Relaxed structures: P-3m1 Ce2N2Se(01-11) on Fm-3m MgSe(100)

2 cells of Ce2N2Se(01-11) on 4 of MgSe(100), with [2-1-10] along [011]; the film is strained by −0.5% and −1.6% in the plane and +0.7% along its normal. The learned potential PET-MAD placed the film on the substrate, for up to three pairs of terminations. DFT then relaxed up to 6 Å on each side of the interface, with the rest of the substrate held and the rest of the film rigid, and the same atoms of each slab alone.

The interface (32 Ce, 28 Mg, 32 N and 44 Se atoms), relaxed in r2SCAN+rVV10:
136
Lattice="3.8544 0 0 0 15.4178 0 0 0 56" pbc="T T F"
Se 1.933 1.92 7.254
Se 1.933 5.774 7.254
Se 1.933 9.629 7.254
Se 1.933 13.483 7.254
Mg 0.005 3.851 7.467
Mg 0.005 7.705 7.467
Mg 0.005 11.559 7.467
Mg 0.005 15.414 7.467
Mg 1.928 1.928 9.991
Mg 1.928 5.783 9.991
Mg 1.928 9.637 9.991
Mg 1.928 13.492 9.991
Se 3.853 3.852 10.097
Se 3.853 7.706 10.097
Se 3.853 11.561 10.097
Se 3.853 15.415 10.097
Mg 0 0 12.785
Se 1.927 1.927 12.785
Mg 0 3.854 12.785
Se 1.927 5.782 12.785
Mg 0 7.709 12.785
Se 1.927 9.636 12.785
Mg 0 11.563 12.785
Se 1.927 13.491 12.785
Se 0 0 15.51
Mg 1.927 1.927 15.51
Se 0 3.854 15.51
Mg 1.927 5.782 15.51
Se 0 7.709 15.51
Mg 1.927 9.636 15.51
Se 0 11.563 15.51
Mg 1.927 13.491 15.51
Mg 0 0 18.236
Se 1.927 1.927 18.236
Mg 0 3.854 18.236
Se 1.927 5.782 18.236
Mg 0 7.709 18.236
Se 1.927 9.636 18.236
Mg 0 11.563 18.236
Se 1.927 13.491 18.236
Mg 1.845 1.935 20.921
Mg 2.013 9.644 20.921
Se 3.792 3.877 20.986
Mg 1.941 5.787 20.99
Se 0.082 7.698 20.955
Se 0.066 11.586 20.986
Mg 1.916 13.496 20.99
Se 3.775 15.407 20.955
Se 1.588 1.897 23.577
Se 2.272 9.606 23.577
Mg 3.638 0.033 23.693
Mg 3.501 3.743 23.741
Mg 0.221 7.741 23.693
Mg 0.359 11.452 23.741
Se 1.969 5.844 23.796
Se 1.89 13.554 23.796
N 3.173 3.581 25.849
N 0.69 11.29 25.849
Se 3.04 0.242 26.547
Ce 1.179 2.575 26.541
Se 0.823 7.951 26.548
Ce 2.684 10.284 26.541
Ce 3.003 5.565 26.749
Ce 0.861 13.274 26.749
N 1.147 4.653 27.569
N 2.716 12.362 27.569
N 1.032 2.074 28.817
N 2.832 9.783 28.817
Ce 2.944 1.076 29.599
Ce 0.919 8.785 29.599
Se 2.91 6.454 29.687
Se 0.953 14.163 29.687
Ce 1.021 4.131 29.814
Ce 2.843 11.84 29.814
N 2.942 3.143 30.608
N 0.923 10.852 30.608
N 2.893 0.582 31.873
N 0.966 8.291 31.873
Ce 2.893 7.265 32.688
Ce 0.966 14.974 32.688
Se 0.967 4.973 32.771
Se 2.894 12.682 32.771
Ce 2.898 2.683 32.853
Ce 0.971 10.392 32.853
N 0.969 1.657 33.673
N 2.897 9.366 33.673
N 2.893 6.812 34.945
N 0.966 14.521 34.945
Se 2.894 3.494 35.843
Ce 0.966 5.786 35.76
Se 0.967 11.203 35.843
Ce 2.893 13.495 35.76
Ce 0.971 1.205 35.925
Ce 2.898 8.914 35.925
N 2.897 0.179 36.745
N 0.969 7.887 36.745
N 0.966 5.334 38.017
N 2.893 13.043 38.017
Ce 2.893 4.308 38.832
Ce 0.966 12.016 38.832
Se 0.967 2.016 38.915
Se 2.894 9.725 38.915
Ce 0.971 7.435 38.997
Ce 2.898 15.144 38.997
N 2.897 6.409 39.817
N 0.969 14.118 39.817
N 2.893 3.855 41.089
N 0.966 11.564 41.089
Ce 0.966 2.829 41.904
Ce 2.893 10.538 41.904
Se 2.894 0.537 41.987
Se 0.967 8.246 41.987
Ce 2.898 5.956 42.069
Ce 0.971 13.665 42.069
N 0.969 4.93 42.889
N 2.897 12.639 42.889
N 0.964 2.373 44.15
N 2.891 10.082 44.15
Ce 2.893 1.354 44.897
Ce 0.966 9.063 44.897
Se 2.895 6.74 45.029
Se 0.968 14.449 45.029
Ce 0.968 4.43 45.183
Ce 2.896 12.139 45.183
N 2.894 3.411 45.972
N 0.966 11.12 45.972
N 2.894 0.805 47.091
N 0.967 8.514 47.091
Ce 2.892 7.587 47.881
Ce 0.965 15.296 47.881
Ce 2.896 2.851 48.212
Ce 0.969 10.56 48.212
Se 0.968 5.265 48.29
Se 2.895 12.974 48.29
N 0.968 1.827 48.788
N 2.895 9.536 48.788

The strained slab of P-3m1 Ce2N2Se(01-11) alone (32 Ce, 32 N and 16 Se atoms), relaxed in r2SCAN+rVV10:
80
Lattice="3.8544 0 0 0 15.4178 0 0 0 35.84" pbc="T T F"
N 2.9 3.634 6.495
N 0.972 11.342 6.495
Se 2.9 0.208 7
Se 0.973 7.917 7
Ce 0.972 2.623 7.063
Ce 2.9 10.332 7.063
Ce 2.9 5.597 7.396
Ce 0.973 13.306 7.395
N 0.973 4.675 8.159
N 2.9 12.384 8.159
N 0.973 2.062 9.33
N 2.9 9.77 9.33
Ce 2.9 1.064 10.115
Ce 0.973 8.773 10.115
Se 2.9 6.439 10.258
Se 0.972 14.147 10.257
Ce 0.973 4.106 10.372
Ce 2.9 11.815 10.372
N 2.901 3.11 11.145
N 0.973 10.819 11.145
N 2.897 0.551 12.413
N 0.97 8.26 12.413
Ce 2.898 7.234 13.227
Ce 0.971 14.943 13.227
Se 0.972 4.942 13.31
Se 2.899 12.651 13.31
Ce 2.903 2.652 13.393
Ce 0.976 10.361 13.393
N 0.974 1.626 14.213
N 2.901 9.335 14.213
N 2.897 6.781 15.485
N 0.97 14.49 15.485
Ce 0.971 5.755 16.299
Ce 2.898 13.464 16.299
Se 2.899 3.463 16.382
Se 0.972 11.172 16.382
Ce 0.976 1.174 16.465
Ce 2.903 8.883 16.465
N 2.901 0.147 17.285
N 0.974 7.856 17.285
N 0.97 5.302 18.556
N 2.897 13.011 18.556
Ce 2.898 4.276 19.371
Ce 0.971 11.985 19.371
Se 0.972 1.984 19.454
Ce 0.976 7.404 19.536
Se 2.899 9.693 19.454
Ce 2.903 15.113 19.536
N 2.901 6.378 20.356
N 0.974 14.086 20.356
N 2.897 3.824 21.628
N 0.97 11.533 21.628
Ce 0.971 2.798 22.443
Ce 2.898 10.507 22.443
Se 2.899 0.506 22.526
Se 0.972 8.215 22.526
Ce 2.903 5.925 22.608
Ce 0.976 13.634 22.608
N 0.974 4.899 23.428
N 2.901 12.608 23.428
N 0.968 2.342 24.689
N 2.896 10.051 24.689
Ce 2.898 1.323 25.436
Ce 0.971 9.032 25.436
Se 2.9 6.709 25.568
Se 0.972 14.418 25.568
Ce 0.973 4.399 25.722
Ce 2.9 12.107 25.722
N 2.898 3.379 26.511
N 0.971 11.088 26.511
N 2.899 0.774 27.63
N 0.971 8.482 27.63
Ce 2.897 7.556 28.42
Ce 0.97 15.265 28.42
Ce 2.901 2.82 28.752
Se 0.973 5.234 28.829
Ce 0.974 10.529 28.752
Se 2.9 12.943 28.829
N 0.972 1.796 29.328
N 2.899 9.505 29.328
